Relaxed surfaces of Tb3Ni4As4 (Immm)

Miller indices refer to the conventional cell with roughly a = 4.0 Å, b = 4.1 Å, c = 23.9 Å. A slab's termination, or an adsorbate's site, needn't be the most stable one. Unless it was free, the lattice is the bulk crystal's, which may come from another functional.

A (001) slab (8 As, 8 Ni and 6 Tb atoms), relaxed in RPBE:
22
Lattice="4.0854 0 0 0 8.0076 0 0 0 27.4416" pbc="T T F"
Tb 0 0.011 8.13
As 2.043 1.94 8.888
As 2.043 6.061 8.911
Ni 0 5.978 10.032
Ni 0 2.025 10.055
Tb 2.043 3.98 11.219
Tb 2.043 0.019 11.316
As 0 2.041 12.402
As 0 5.969 12.365
Ni 2.043 2.02 13.737
Ni 2.043 5.985 13.65
Ni 0 7.989 13.705
Ni 0 4.025 13.792
As 2.043 7.968 15.04
As 2.043 4.041 15.076
Tb 0 1.983 16.126
Tb 0 6.03 16.222
Ni 2.043 4.032 17.409
Ni 2.043 7.985 17.387
As 0 3.949 18.531
As 0 0.062 18.553
Tb 2.043 1.991 19.311

A (001) slab with C added as an adsorbate (16 As, 1 C, 16 Ni and 12 Tb atoms), relaxed in RPBE with the first 26 atoms held:
45
Lattice="-8.1708 0 0 -4.0854 -8.0076 0 0 0 27.4416" pbc="T T F"
Tb -8.171 -7.997 6.88
Tb -4.085 -7.997 6.88
As -10.214 -6.068 7.638
As -6.128 -6.068 7.638
As -6.128 -1.947 7.661
As -2.043 -1.947 7.661
Ni -8.171 -5.983 8.805
Ni -4.085 -5.983 8.805
Ni -8.171 -2.03 8.782
Ni -4.085 -2.03 8.782
Tb -10.214 -4.028 9.969
Tb -6.128 -4.028 9.969
Tb -10.214 -7.989 10.066
Tb -6.128 -7.989 10.066
As -8.171 -2.039 11.115
As -4.085 -2.039 11.115
As -8.171 -5.967 11.152
As -4.085 -5.967 11.152
Ni -6.128 -2.023 12.4
Ni -2.043 -2.023 12.4
Ni -10.214 -5.987 12.487
Ni -6.128 -5.987 12.487
Ni -8.171 -3.983 12.542
Ni -4.085 -3.983 12.542
Ni -8.171 -0.019 12.455
Ni -4.085 -0.019 12.455
As -6.128 -3.986 13.818
As -2.043 -3.993 13.809
As -6.128 -0.018 13.783
As -2.043 -0.006 13.768
Tb -8.171 -6.023 14.911
Tb -4.085 -6.023 14.911
Tb -8.117 -1.99 14.928
Tb -4.14 -1.99 14.928
Ni -10.214 -7.996 16.128
Ni -6.128 -4.011 16.156
Ni -2.043 -3.733 16.238
Ni -2.043 -0.253 16.205
C -2.043 -1.993 16.302
As -8.217 -7.907 17.347
As -4.039 -7.907 17.347
As -8.128 -4.113 17.338
As -4.128 -4.113 17.338
Tb -6.128 -6.068 18.092
Tb -10.214 -5.96 18.094

A (001) slab with C added as an adsorbate (16 As, 1 C, 16 Ni and 12 Tb atoms), relaxed in RPBE with the first 26 atoms held:
45
Lattice="-8.1708 0 0 -4.0854 -8.0076 0 0 0 27.4416" pbc="T T F"
Tb -8.171 -7.997 6.88
Tb -4.085 -7.997 6.88
As -10.214 -6.068 7.638
As -6.128 -6.068 7.638
As -6.128 -1.947 7.661
As -2.043 -1.947 7.661
Ni -8.171 -5.983 8.805
Ni -4.085 -5.983 8.805
Ni -8.171 -2.03 8.782
Ni -4.085 -2.03 8.782
Tb -10.214 -4.028 9.969
Tb -6.128 -4.028 9.969
Tb -10.214 -7.989 10.066
Tb -6.128 -7.989 10.066
As -8.171 -2.039 11.115
As -4.085 -2.039 11.115
As -8.171 -5.967 11.152
As -4.085 -5.967 11.152
Ni -6.128 -2.023 12.4
Ni -2.043 -2.023 12.4
Ni -10.214 -5.987 12.487
Ni -6.128 -5.987 12.487
Ni -8.171 -3.983 12.542
Ni -4.085 -3.983 12.542
Ni -8.171 -0.019 12.455
Ni -4.085 -0.019 12.455
As -2.036 -3.96 13.75
As -6.134 -0.04 13.791
As -2.053 -0.046 13.784
As -6.122 -3.973 13.882
Tb -4.093 -6.011 14.847
Tb -8.161 -6.049 14.865
Tb -8.195 -1.963 14.994
Tb -4.088 -1.983 15.006
Ni -10.278 -7.98 16.134
Ni -2.104 -3.96 16.074
Ni -2.135 -0.035 16.132
Ni -5.852 -4.038 16.325
C -3.9 -4.198 16.621
As -8.151 -4.084 17.191
As -8.29 -7.922 17.334
As -4.164 -7.881 17.28
Tb -10.433 -5.85 18.019
Tb -6.257 -6.119 18.165
As -4.519 -3.694 18.386
